Relaxed crystal structures

Li2CrVO4 (P2/m), relaxed in r2SCAN+U:
{"group": "P2/m", "cell": {"a": 5.038, "b": 2.915, "c": 5.11, "beta": 109.55}, "sites": [["Cr", "1a", 0, 0, 0], ["V", "1e", 0.5, 0.5, 0], ["Li", "1f", 0, 0.5, 0.5], ["Li", "1g", 0.5, 0, 0.5], ["O", "2m", 0.2569, 0, 0.7717], ["O", "2n", 0.7631, 0.5, 0.77]]}

Li3CrO4 (P2/c), relaxed in r2SCAN+U:
{"group": "P2/c", "cell": {"a": 5, "b": 5.743, "c": 4.875, "beta": 109.74}, "sites": [["Cr", "2e", 0, 0.1589, 0.25], ["Li", "2e", 0, 0.6335, 0.25], ["Li", "2f", 0.5, 0.3782, 0.25], ["Li", "2f", 0.5, 0.8791, 0.25], ["O", "4g", 0.2168, 0.1058, 0.0119], ["O", "4g", 0.2362, 0.6431, 0.9748]]}

Li2CrO3 (C2/c), relaxed in r2SCAN+U:
{"group": "C2/c", "cell": {"a": 5.109, "b": 8.359, "c": 4.993, "beta": 113.45}, "sites": [["Cr", "4e", 0, 0.084, 0.25], ["Li", "4e", 0, 0.4147, 0.25], ["Li", "4e", 0, 0.7435, 0.25], ["O", "4d", 0.25, 0.25, 0.5], ["O", "8f", 0.2792, 0.5708, 0.4935]]}

Li2CrO3 (Fddd), relaxed in r2SCAN+U:
{"group": "Fddd", "origin": 2, "cell": {"a": 5.547, "b": 8.391, "c": 16.747}, "sites": [["Cr", "16g", 0.125, 0.125, 0.958], ["Li", "16g", 0.125, 0.125, 0.4574], ["Li", "8a", 0.125, 0.125, 0.125], ["Li", "8b", 0.125, 0.125, 0.625], ["O", "16f", 0.125, 0.8707, 0.125], ["O", "32h", 0.1133, 0.8913, 0.9647]]}

Li2CrO3 (C2/m), relaxed in r2SCAN+U:
{"group": "C2/m", "cell": {"a": 5.619, "b": 16.829, "c": 5.004, "beta": 123.3}, "sites": [["Cr", "4g", 0, 0.0869, 0], ["Cr", "4h", 0, 0.1681, 0.5], ["Li", "2c", 0, 0, 0.5], ["Li", "2d", 0, 0.5, 0.5], ["Li", "4g", 0, 0.5783, 0], ["Li", "4h", 0, 0.6675, 0.5], ["Li", "4g", 0, 0.2548, 0], ["O", "4i", 0.2311, 0, 0.0106], ["O", "4f", 0.25, 0.25, 0.5], ["O", "8j", 0.2209, 0.091, 0.47], ["O", "8j", 0.2258, 0.1607, 0.9681]]}

Li4CrVO6 (C2), relaxed in r2SCAN+U:
{"group": "C2", "cell": {"a": 5.094, "b": 8.445, "c": 4.962, "beta": 112.22}, "sites": [["Cr", "2a", 0, 0.088, 0], ["V", "2b", 0, 0.9064, 0.5], ["Li", "2a", 0, 0.4204, 0], ["Li", "2b", 0, 0.5798, 0.5], ["Li", "2a", 0, 0.7418, 0], ["Li", "2b", 0, 0.2518, 0.5], ["O", "4c", 0.2576, 0.2553, 0.2607], ["O", "4c", 0.778, 0.071, 0.2472], ["O", "4c", 0.2188, 0.9236, 0.269]]}

Li2CrO3 (C2/m), relaxed in r2SCAN:
{"group": "C2/m", "cell": {"a": 5.615, "b": 16.818, "c": 4.998, "beta": 123.31}, "sites": [["Cr", "4g", 0, 0.0869, 0], ["Cr", "4h", 0, 0.1682, 0.5], ["Li", "2c", 0, 0, 0.5], ["Li", "2d", 0, 0.5, 0.5], ["Li", "4g", 0, 0.5783, 0], ["Li", "4h", 0, 0.6675, 0.5], ["Li", "4g", 0, 0.2547, 0], ["O", "4i", 0.2314, 0, 0.0112], ["O", "4f", 0.25, 0.25, 0.5], ["O", "8j", 0.2204, 0.0909, 0.4688], ["O", "8j", 0.2255, 0.1606, 0.9674]]}
